Relaxed structures from a DFT study of CH3C(C)O adsorbed on Al-terminated RuAl(100)

They can include metastable forms and reference structures, such as a clean host or a free molecule. Learned potentials proposed many of the starting structures, and made any amorphous part.

A slab (Al48C3H3ORu36), relaxed in rev-vdW-DF2 with the first 48 atoms held:
91
Lattice="10.7907 0 0 -4.1503 9.9606 0 0 0 25" pbc="T T F"
Al 0 0 6
Al 4.15 0.83 6
Al 8.3 1.66 6
Al 1.66 2.49 6
Al 5.81 3.32 6
Al -0.83 4.15 6
Al 3.32 4.98 6
Al 7.471 5.81 6
Al 0.83 6.64 6
Al 4.98 7.471 6
Al -1.66 8.3 6
Al 2.49 9.131 6
Ru 2.075 0.415 7.496
Ru 6.225 1.245 7.496
Ru -0.415 2.075 7.496
Ru 3.735 2.905 7.496
Ru 7.886 3.735 7.496
Ru 1.245 4.565 7.496
Ru 5.395 5.395 7.496
Ru -1.245 6.225 7.496
Ru 2.905 7.056 7.496
Ru 7.055 7.886 7.496
Ru 0.415 8.716 7.496
Ru 4.565 9.546 7.496
Al 0 0 8.993
Al 4.15 0.83 8.993
Al 8.3 1.66 8.993
Al 1.66 2.49 8.993
Al 5.81 3.32 8.993
Al -0.83 4.15 8.993
Al 3.32 4.98 8.993
Al 7.471 5.81 8.993
Al 0.83 6.64 8.993
Al 4.98 7.471 8.993
Al -1.66 8.3 8.993
Al 2.49 9.131 8.993
Ru 2.075 0.415 10.489
Ru 6.225 1.245 10.489
Ru -0.415 2.075 10.489
Ru 3.735 2.905 10.489
Ru 7.886 3.735 10.489
Ru 1.245 4.565 10.489
Ru 5.395 5.395 10.489
Ru -1.245 6.225 10.489
Ru 2.905 7.056 10.489
Ru 7.055 7.886 10.489
Ru 0.415 8.716 10.489
Ru 4.565 9.546 10.489
Al 0.001 0.006 11.973
Al 4.15 0.833 11.974
Al 8.294 1.656 11.981
Al 1.66 2.489 11.985
Al 5.809 3.313 11.973
Al -0.832 4.156 11.978
Al 3.318 4.974 11.969
Al 7.479 5.802 11.965
Al 0.828 6.629 11.966
Al 4.976 7.475 11.965
Al -1.661 8.308 11.986
Al 2.505 9.138 11.973
Ru 2.073 0.435 13.518
Ru -0.411 2.07 13.536
Ru 3.732 2.893 13.538
Ru 7.875 3.736 13.534
Ru 1.245 4.566 13.527
Ru 5.396 5.394 13.511
Ru 2.916 7.055 13.523
Ru 7.063 7.886 13.486
Ru 0.416 8.709 13.487
Ru 6.218 1.24 13.553
Ru -1.249 6.242 13.552
Ru 4.577 9.546 13.553
Al 4.112 0.784 14.834
Al 8.316 1.666 14.802
Al 5.789 3.32 14.8
Al -0.829 4.147 14.784
Al 3.321 4.971 14.784
Al 7.462 5.827 14.789
Al 0.836 6.649 14.786
Al 5.009 7.468 14.787
Al 2.471 9.119 14.789
Al -4.095 9.938 14.828
Al 1.646 2.554 14.919
Al -1.651 8.267 14.931
C 2.171 0.027 15.774
O 1.723 2.174 16.709
C 1.993 0.885 16.863
C 2.088 0.431 18.293
H -1.826 9.324 18.36
H 1.136 0.632 18.809
H 2.862 1.016 18.817

A slab (Al48C3H3ORu36), relaxed in rev-vdW-DF2 with the first 48 atoms held:
91
Lattice="10.7907 0 0 -4.1503 9.9606 0 0 0 25" pbc="T T F"
Al 0 0 6
Al 4.15 0.83 6
Al 8.3 1.66 6
Al 1.66 2.49 6
Al 5.81 3.32 6
Al -0.83 4.15 6
Al 3.32 4.98 6
Al 7.471 5.81 6
Al 0.83 6.64 6
Al 4.98 7.471 6
Al -1.66 8.3 6
Al 2.49 9.131 6
Ru 2.075 0.415 7.496
Ru 6.225 1.245 7.496
Ru -0.415 2.075 7.496
Ru 3.735 2.905 7.496
Ru 7.886 3.735 7.496
Ru 1.245 4.565 7.496
Ru 5.395 5.395 7.496
Ru -1.245 6.225 7.496
Ru 2.905 7.056 7.496
Ru 7.055 7.886 7.496
Ru 0.415 8.716 7.496
Ru 4.565 9.546 7.496
Al 0 0 8.993
Al 4.15 0.83 8.993
Al 8.3 1.66 8.993
Al 1.66 2.49 8.993
Al 5.81 3.32 8.993
Al -0.83 4.15 8.993
Al 3.32 4.98 8.993
Al 7.471 5.81 8.993
Al 0.83 6.64 8.993
Al 4.98 7.471 8.993
Al -1.66 8.3 8.993
Al 2.49 9.131 8.993
Ru 2.075 0.415 10.489
Ru 6.225 1.245 10.489
Ru -0.415 2.075 10.489
Ru 3.735 2.905 10.489
Ru 7.886 3.735 10.489
Ru 1.245 4.565 10.489
Ru 5.395 5.395 10.489
Ru -1.245 6.225 10.489
Ru 2.905 7.056 10.489
Ru 7.055 7.886 10.489
Ru 0.415 8.716 10.489
Ru 4.565 9.546 10.489
Al 0.009 0.006 11.966
Al 4.151 0.83 11.985
Al 8.293 1.657 11.986
Al 1.654 2.49 11.977
Al 5.805 3.318 11.973
Al -0.819 4.146 11.964
Al 3.321 4.988 11.981
Al 7.464 5.813 11.965
Al 0.836 6.645 11.973
Al 4.979 7.454 11.973
Al -1.655 8.305 11.969
Al 2.487 9.13 11.974
Ru 2.074 0.415 13.527
Ru 6.206 1.241 13.518
Ru 3.741 2.904 13.534
Ru 7.888 3.729 13.485
Ru 1.241 4.575 13.534
Ru -1.244 6.225 13.511
Ru 7.06 7.876 13.523
Ru 0.425 8.724 13.539
Ru 4.571 9.548 13.488
Ru -0.432 2.073 13.552
Ru 5.399 5.384 13.553
Ru 2.907 7.065 13.553
Al 1.663 2.49 14.783
Al 5.853 3.279 14.828
Al -0.849 4.152 14.789
Al 3.321 4.964 14.802
Al 7.484 5.785 14.786
Al 0.822 6.661 14.8
Al 4.983 7.493 14.79
Al -1.652 8.304 14.784
Al 2.517 9.185 14.834
Al 6.635 9.952 14.786
Al 4.085 0.82 14.919
Al 8.335 1.665 14.931
C 6.618 1.317 15.773
O 4.464 0.901 16.708
C 5.757 1.153 16.863
C 6.21 1.247 18.293
H 7.285 1.449 18.36
H 5.975 0.308 18.82
H 5.651 2.047 18.805
